Relaxed point defects in B5AsP4 (R3m)

Each is one defect in a periodic cell, named by the atoms that it adds and removes. Nearby atoms may have rearranged, and its site needn't be the most stable one. Unless it was free, the lattice is the bulk crystal's, which may come from another functional.

B in place of one P atom (As19B96P75, charge -2), relaxed in r2SCAN:
190
Lattice="-12.9739 -5.6178 0 -11.3521 8.4268 0 -6.4869 1.8726 -13.243" pbc="T T T"
P -21.083 -0.937 -11.304
P -17.837 -0.934 -11.305
P -14.596 -0.935 -11.306
P -25.947 1.868 -11.312
P -22.704 1.871 -11.306
P -19.458 1.875 -11.305
P -16.212 1.876 -11.312
P -12.974 1.875 -11.313
P -9.733 1.875 -11.31
P -6.488 1.874 -11.305
P -27.57 4.68 -11.305
P -24.326 4.68 -11.306
P -21.082 4.683 -11.304
P -17.836 4.684 -11.305
P -14.592 4.681 -11.313
P -11.353 4.679 -11.313
P -22.705 7.493 -11.306
P -19.46 7.494 -11.304
P -16.215 7.491 -11.304
B -19.461 -1.872 -10.651
B -16.218 -1.874 -10.652
B -24.327 0.931 -10.656
B -21.081 0.936 -10.654
B -17.835 0.938 -10.655
B -14.594 0.937 -10.655
B -11.355 0.939 -10.655
B -8.112 0.939 -10.651
B -25.949 3.74 -10.656
B -22.705 3.743 -10.655
B -19.459 3.747 -10.653
B -16.214 3.746 -10.655
B -12.974 3.744 -10.654
B -9.734 3.745 -10.653
B -24.327 6.553 -10.655
B -21.084 6.555 -10.654
B -17.839 6.555 -10.651
B -14.595 6.551 -10.655
B -16.22 9.362 -10.651
P -19.46 -1.875 -8.684
P -16.223 -1.875 -8.686
P -12.976 -1.873 -8.69
P -24.323 0.934 -8.692
P -21.08 0.935 -8.689
P -17.839 0.937 -8.689
P -14.596 0.937 -8.691
P -11.351 0.937 -8.69
P -8.105 0.939 -8.684
P -25.949 3.744 -8.69
P -22.704 3.745 -8.69
P -19.459 3.749 -8.688
P -16.215 3.749 -8.691
P -12.971 3.745 -8.691
P -9.724 3.742 -8.687
P -21.082 6.557 -8.688
P -17.837 6.563 -8.685
P -14.595 6.556 -8.69
P -16.22 9.366 -8.684
B -17.842 -2.811 -8.022
B -14.599 -2.81 -8.04
B -22.704 -0.003 -8.039
B -19.46 -0.002 -8.036
B -16.218 -0.002 -8.039
B -12.975 -0.001 -8.041
B -9.73 0.002 -8.037
B -24.328 2.806 -8.042
B -21.082 2.808 -8.041
B -17.838 2.81 -8.041
B -14.596 2.809 -8.041
B -11.351 2.809 -8.039
B -8.107 2.808 -8.023
B -22.705 5.618 -8.042
B -19.459 5.62 -8.038
B -16.219 5.619 -8.038
B -12.974 5.617 -8.041
B -17.84 8.43 -8.022
B -14.598 8.426 -8.037
P -14.603 -2.811 -6.074
P -19.46 -0.008 -6.07
P -16.223 -0.003 -6.074
P -12.974 0 -6.075
P -9.724 0.005 -6.071
P -24.325 2.807 -6.077
P -21.08 2.809 -6.075
P -17.838 2.812 -6.075
P -14.594 2.811 -6.076
P -11.344 2.807 -6.074
P -22.705 5.618 -6.076
P -19.459 5.627 -6.073
P -16.217 5.628 -6.073
P -12.971 5.618 -6.076
P -9.723 5.613 -6.074
P -14.602 8.431 -6.071
P -17.869 -2.825 -6.048
P -6.487 0.036 -6.048
P -8.078 2.793 -6.05
B -16.227 -3.74 -5.423
B -17.838 -0.947 -5.423
B -14.598 -0.938 -5.429
B -11.35 -0.935 -5.431
B -8.101 -0.931 -5.423
B -22.704 1.869 -5.429
B -19.46 1.868 -5.43
B -16.217 1.871 -5.428
B -12.972 1.873 -5.428
B -9.722 1.878 -5.423
B -24.33 4.681 -5.43
B -21.081 4.682 -5.429
B -17.839 4.684 -5.428
B -14.598 4.683 -5.428
B -11.35 4.68 -5.428
B -8.109 4.671 -5.423
B -16.228 7.496 -5.422
B -12.979 7.491 -5.43
B -6.488 1.873 -5.284
P -16.262 -3.754 -3.457
P -12.979 -3.747 -3.462
P -17.87 -0.97 -3.457
P -14.602 -0.939 -3.461
P -11.347 -0.934 -3.463
P -8.094 -0.891 -3.457
P -22.699 1.867 -3.462
P -19.459 1.867 -3.462
P -16.221 1.87 -3.461
P -12.965 1.871 -3.461
P -9.685 1.864 -3.457
B -6.487 1.873 -3.473
P -8.079 4.648 -3.457
P -21.079 4.687 -3.461
P -17.839 4.691 -3.46
P -14.596 4.69 -3.46
P -11.345 4.678 -3.46
P -16.231 7.534 -3.457
P -12.978 7.494 -3.462
B -7.976 1.014 -2.89
B -4.996 1.009 -2.889
B -6.489 3.594 -2.89
B -14.615 -4.675 -2.834
B -16.228 -1.879 -2.836
B -12.975 -1.872 -2.83
B -9.716 -1.862 -2.834
B -21.08 0.916 -2.834
B -17.841 0.916 -2.834
B -14.595 0.935 -2.83
B -11.334 0.942 -2.834
B -22.705 3.744 -2.831
B -19.46 3.742 -2.83
B -16.22 3.746 -2.83
B -12.974 3.746 -2.83
B -9.722 3.74 -2.836
B -17.841 6.565 -2.836
B -14.612 6.566 -2.834
B -11.355 6.553 -2.831
As -16.227 -1.878 -0.75
As -6.486 -1.859 -0.751
As -8.093 0.947 -0.793
As -4.879 0.944 -0.793
As -9.72 3.741 -0.75
As -6.487 3.729 -0.793
As -12.975 -1.872 -0.745
As -9.724 -1.865 -0.748
As -21.078 0.928 -0.748
As -17.841 0.929 -0.747
As -14.594 0.936 -0.745
As -11.342 0.937 -0.748
As -1.63 0.938 -0.748
As -22.704 3.746 -0.745
As -19.461 3.746 -0.745
As -16.218 3.749 -0.745
As -12.97 3.747 -0.745
As -14.598 6.562 -0.748
As -11.35 6.555 -0.745
B -14.601 -2.808 -0.009
B -11.349 -2.807 -0.01
B -8.105 -2.807 -0.01
B -19.461 -0.021 -0.015
B -16.218 -0.006 -0.01
B -12.969 0.001 -0.009
B -9.712 0.009 -0.014
B -6.488 0.013 -0.012
B -3.262 0.009 -0.014
B -0.005 0.002 -0.01
B -21.084 2.803 -0.01
B -17.84 2.804 -0.01
B -14.596 2.809 -0.009
B -11.348 2.81 -0.009
B -8.099 2.803 -0.012
B -4.878 2.801 -0.013
B -16.222 5.622 -0.01
B -12.977 5.621 -0.009
B -9.731 5.613 -0.009
